Relaxed surfaces of Mg6Sb2Te3 (Imm2)

Miller indices refer to the conventional cell with roughly a = 23.2 Å, b = 4.6 Å, c = 6.5 Å. A slab's termination, or an adsorbate's site, needn't be the most stable one. Unless it was free, the lattice is the bulk crystal's, which may come from another functional.

A (100) slab (6 Mg, 2 Sb and 3 Te atoms), relaxed in r2SCAN+rVV10:
11
Lattice="4.6002 0 0 0 6.6453 0 0 0 23.6114" pbc="T T F"
Te 0 5.09 6.983
Mg 2.3 6.304 7.788
Mg 0 3.334 9.088
Sb 2.3 1.826 9.487
Mg 2.3 0.243 11.806
Mg 2.3 3.3 11.806
Te 0 5.042 11.806
Sb 2.3 1.826 14.125
Mg 0 3.334 14.524
Mg 2.3 6.304 15.824
Te 0 5.09 16.629

A (010) slab (30 Mg, 10 Sb and 15 Te atoms), relaxed in r2SCAN+rVV10:
55
Lattice="6.6453 0 0 0 22.9283 0 0 0 23.5204" pbc="T T F"
Sb 1.677 9.227 6.909
Sb 1.677 13.702 6.909
Te 1.877 4.669 7.001
Mg 3.196 11.464 6.953
Te 1.877 18.26 7.001
Te 1.5 0 7.263
Mg 0.328 2.567 7.653
Mg 0.484 6.891 7.709
Mg 0.484 16.037 7.709
Mg 0.328 20.361 7.653
Mg 0.402 11.464 7.919
Mg 3.047 8.955 9.349
Mg 3.047 13.973 9.349
Mg 3.318 0 9.38
Sb 4.91 2.329 9.448
Mg 3.291 4.61 9.407
Te 4.972 6.89 9.448
Te 4.972 16.038 9.448
Mg 3.291 18.318 9.407
Sb 4.91 20.599 9.448
Mg 6.423 0 9.501
Te 4.742 11.464 9.491
Te 1.556 0 11.76
Mg 6.482 2.591 11.76
Te 1.691 4.692 11.76
Mg 6.552 6.88 11.76
Sb 1.563 9.15 11.76
Mg 3.021 11.464 11.76
Mg 6.605 11.464 11.76
Sb 1.563 13.778 11.76
Mg 6.552 16.049 11.76
Te 1.691 18.237 11.76
Mg 6.482 20.338 11.76
Mg 6.423 0 14.02
Te 4.742 11.464 14.029
Mg 3.318 0 14.14
Sb 4.91 2.329 14.072
Mg 3.291 4.61 14.114
Te 4.972 6.89 14.072
Te 4.972 16.038 14.072
Mg 3.291 18.318 14.114
Sb 4.91 20.599 14.072
Mg 3.047 8.955 14.171
Mg 3.047 13.973 14.171
Mg 0.402 11.464 15.601
Mg 0.484 6.891 15.811
Mg 0.484 16.037 15.811
Mg 0.328 2.567 15.868
Mg 0.328 20.361 15.868
Te 1.5 0 16.257
Te 1.877 4.669 16.52
Te 1.877 18.26 16.52
Sb 1.677 9.227 16.611
Mg 3.196 11.464 16.568
Sb 1.677 13.702 16.611

A (512) slab (30 Mg, 10 Sb and 15 Te atoms), relaxed in r2SCAN+rVV10 with the first 11 atoms held:
55
Lattice="11.3493 0 0 3.6482 13.2955 0 0 0 23.9246" pbc="T T F"
Mg 1.896 6.333 11.805
Mg 3.727 9.261 11.908
Sb 10.473 6.522 12.02
Te 6.619 9.223 11.974
Sb 14.202 11.862 12.032
Te 6.797 1.229 12.12
Mg 9.605 1.202 12.058
Te 2.987 3.785 12.059
Mg 5.795 3.853 12.053
Mg 9.552 9.156 12.088
Mg 5.626 12.142 12.093
Sb 6.705 1.288 7.185
Te 10.371 6.198 7.212
Sb 6.582 9.254 7.242
Te 13.872 11.951 7.239
Te 2.769 3.764 7.284
Mg 11.1 12.05 7.312
Mg 9.143 8.509 7.771
Mg 5.28 11.664 7.764
Mg 9.321 1.25 7.993
Mg 5.369 3.557 7.981
Mg 12.978 6.114 8.031
Mg 5.629 7.743 9.383
Te 10.376 10.484 9.537
Mg 7.461 10.624 9.529
Mg 5.735 0.299 9.688
Mg 2.074 2.578 9.703
Mg 9.547 5.233 9.699
Sb 2.862 7.929 9.664
Mg 13.313 10.592 9.693
Sb 6.583 13.222 9.677
Te 6.72 5.183 9.752
Te 10.618 2.651 9.891
Mg 9.489 5.022 14.175
Mg 11.387 7.961 14.228
Sb 10.547 10.621 14.194
Te 10.633 2.485 14.315
Te 2.92 7.846 14.301
Sb 6.697 5.172 14.422
Te 6.723 13.139 14.415
Mg 5.875 7.86 14.526
Mg 13.334 10.761 14.477
Mg 9.538 13.231 14.483
Mg 2.13 2.556 14.608
Mg 9.402 0.819 16.128
Mg 5.369 3.395 16.178
Mg 2.012 5.779 16.234
Mg 9.152 9.382 16.187
Mg 5.493 11.404 16.173
Mg 7.713 6.532 16.569
Te 10.553 6.665 16.569
Te 6.789 1.078 16.808
Te 14.228 11.745 16.869
Sb 6.581 8.985 17.026
Sb 2.818 3.437 17.126

A (110) slab (36 Mg, 12 Sb and 18 Te atoms), relaxed in r2SCAN+rVV10 with the first 24 atoms held:
66
Lattice="12.1556 0 0 3.6329 12.7845 0 0 0 27.8509" pbc="T T F"
Te 13.096 4.964 11.67
Te 14.912 11.356 11.67
Mg 3.835 5.906 12.177
Mg 5.651 12.298 12.177
Te 5.277 3.56 12.584
Te 7.093 9.953 12.584
Mg 7.845 4.608 13.022
Mg 9.662 11.001 13.022
Sb 9.558 2.438 13.472
Sb 11.374 8.83 13.472
Mg 11.324 0.384 13.925
Mg 12.162 3.333 13.925
Mg 13.141 6.777 13.925
Mg 13.978 9.725 13.925
Sb 1.75 1.202 14.379
Sb 3.567 7.594 14.379
Mg 4.349 2.148 14.828
Mg 6.165 8.54 14.828
Te 7.799 6.298 15.267
Te 9.615 12.69 15.267
Mg 8.442 1.142 15.674
Mg 10.259 7.535 15.674
Te 12.225 5.211 16.181
Te 14.042 11.604 16.181
Te 1.994 4.304 7.165
Te 6.361 3.017 7.96
Mg 4.479 4.916 8.127
Te 7.958 9.552 8.058
Sb 10.445 1.9 8.609
Sb 12.43 8.482 8.673
Mg 1.834 6.323 8.898
Mg 10.44 10.167 8.954
Mg 8.65 3.897 9.112
Mg 12.892 3.133 9.308
Mg 0.098 0.118 9.42
Sb 4.473 7.182 9.78
Mg 7.704 11.556 9.78
Sb 2.607 1.005 9.917
Mg 14.655 9.08 10.071
Mg 5.235 2 10.25
Mg 7.056 8.106 10.249
Te 10.436 12.389 10.712
Te 8.847 6.04 10.843
Mg 9.436 0.962 11.037
Mg 11.393 7.332 11.049
Mg 2.847 6.304 16.825
Mg 4.554 12.636 16.777
Te 4.389 3.925 16.978
Te 6.14 10.093 17.17
Mg 11.333 2.928 17.52
Mg 6.988 4.733 17.645
Mg 8.728 11.334 17.556
Sb 10.529 9.173 17.906
Sb 8.664 2.547 18.114
Mg 8.09 8.071 18.143
Mg 12.094 7.041 18.433
Mg 13.255 10.046 18.57
Mg 3.5 2.055 18.769
Mg 4.95 8.165 18.922
Sb 0.887 1.476 19.03
Sb 2.375 7.625 19.285
Mg 7.428 0.506 19.573
Mg 10.53 0.853 19.663
Te 6.84 6.443 19.832
Te 8.457 12.764 19.879
Te 12.841 11.63 20.804
